Relaxed surfaces of FeMn2Al3 (P4/mmm)

Miller indices refer to the conventional cell with roughly a = 2.9 Å, c = 9.5 Å. A slab's termination, or an adsorbate's site, needn't be the most stable one. Unless it was free, the lattice is the bulk crystal's, which may come from another functional.

A (001) slab (3 Al, 1 Fe and 2 Mn atoms, net moment 5.6 μB), relaxed in RPBE with the first 2 atoms held:
6
Lattice="2.7512 0 0 0 2.7512 0 0 0 23.2089" pbc="T T F"
Al 1.376 1.376 10.673
Mn 0 0 12.463
Al 1.376 1.376 7.723
Fe 0 0 9.12
Al 1.376 1.376 14.23
Mn 0 0 16.062

A (001) slab with H added as an adsorbate (12 Al, 4 Fe, 1 H and 8 Mn atoms, net moment 21.6 μB), relaxed in RPBE with the first 16 atoms held:
25
Lattice="5.5024 0 0 0 5.5024 0 0 0 23.2089" pbc="T T F"
Al 1.376 1.376 6.473
Al 4.127 1.376 6.473
Al 1.376 4.127 6.473
Al 4.127 4.127 6.473
Fe 0 0 7.87
Fe 2.751 0 7.87
Fe 0 2.751 7.87
Fe 2.751 2.751 7.87
Al 1.376 1.376 9.423
Al 4.127 1.376 9.423
Al 1.376 4.127 9.423
Al 4.127 4.127 9.423
Mn 0 0 11.213
Mn 2.751 0 11.213
Mn 0 2.751 11.213
Mn 2.751 2.751 11.213
Al 1.361 1.376 12.995
Al 4.142 1.376 12.995
Al 1.377 4.127 12.965
Al 4.125 4.127 12.965
Mn 0 2.806 14.806
Mn 2.751 2.755 14.804
Mn 0 5.448 14.806
Mn 2.751 5.499 14.804
H 0 4.127 15.966

A (001) slab with H added as an adsorbate (12 Al, 4 Fe, 1 H and 8 Mn atoms, net moment 21.6 μB), relaxed in RPBE with the first 16 atoms held:
25
Lattice="5.5024 0 0 0 5.5024 0 0 0 23.2089" pbc="T T F"
Al 1.376 1.376 6.473
Al 4.127 1.376 6.473
Al 1.376 4.127 6.473
Al 4.127 4.127 6.473
Fe 0 0 7.87
Fe 2.751 0 7.87
Fe 0 2.751 7.87
Fe 2.751 2.751 7.87
Al 1.376 1.376 9.423
Al 4.127 1.376 9.423
Al 1.376 4.127 9.423
Al 4.127 4.127 9.423
Mn 0 0 11.213
Mn 2.751 0 11.213
Mn 0 2.751 11.213
Mn 2.751 2.751 11.213
Al 1.376 1.376 12.928
Al 4.127 1.376 12.994
Al 1.376 4.127 12.994
Al 4.127 4.127 13.029
Mn 0.037 0.037 14.829
Mn 2.714 0.037 14.829
Mn 0.037 2.714 14.829
Mn 2.714 2.714 14.829
H 1.376 1.376 15.597

A (001) slab with H added as an adsorbate (12 Al, 4 Fe, 1 H and 8 Mn atoms, net moment 22.1 μB), relaxed in RPBE with the first 16 atoms held:
25
Lattice="5.5024 0 0 0 5.5024 0 0 0 23.2089" pbc="T T F"
Mn 0 0 5.897
Mn 2.751 0 5.897
Mn 0 2.751 5.897
Mn 2.751 2.751 5.897
Al 1.376 1.376 7.729
Al 4.127 1.376 7.729
Al 1.376 4.127 7.729
Al 4.127 4.127 7.729
Mn 0 0 9.496
Mn 2.751 0 9.496
Mn 0 2.751 9.496
Mn 2.751 2.751 9.496
Al 1.376 1.376 11.286
Al 4.127 1.376 11.286
Al 1.376 4.127 11.286
Al 4.127 4.127 11.286
Fe 0.027 0.027 12.845
Fe 2.724 0.027 12.845
Fe 0.027 2.724 12.845
Fe 2.724 2.724 12.845
Al 4.127 1.376 14.192
Al 1.376 4.127 14.192
Al 4.127 4.127 14.155
Al 1.376 1.376 14.488
H 1.375 1.375 16.12

A (001) slab (12 Al, 4 Fe and 8 Mn atoms, net moment 22.2 μB), relaxed in RPBE with the first 16 atoms held:
24
Lattice="5.5024 0 0 0 5.5024 0 0 0 23.2089" pbc="T T F"
Al 1.376 1.376 6.473
Al 4.127 1.376 6.473
Al 1.376 4.127 6.473
Al 4.127 4.127 6.473
Fe 0 0 7.87
Fe 2.751 0 7.87
Fe 0 2.751 7.87
Fe 2.751 2.751 7.87
Al 1.376 1.376 9.423
Al 4.127 1.376 9.423
Al 1.376 4.127 9.423
Al 4.127 4.127 9.423
Mn 0 0 11.213
Mn 2.751 0 11.213
Mn 0 2.751 11.213
Mn 2.751 2.751 11.213
Al 1.375 1.376 12.977
Al 4.127 1.376 12.977
Al 1.376 4.127 12.977
Al 4.127 4.127 12.977
Mn 2.751 0 14.808
Mn 0 2.753 14.808
Mn 2.751 2.752 14.808
Mn 0 5.501 14.808
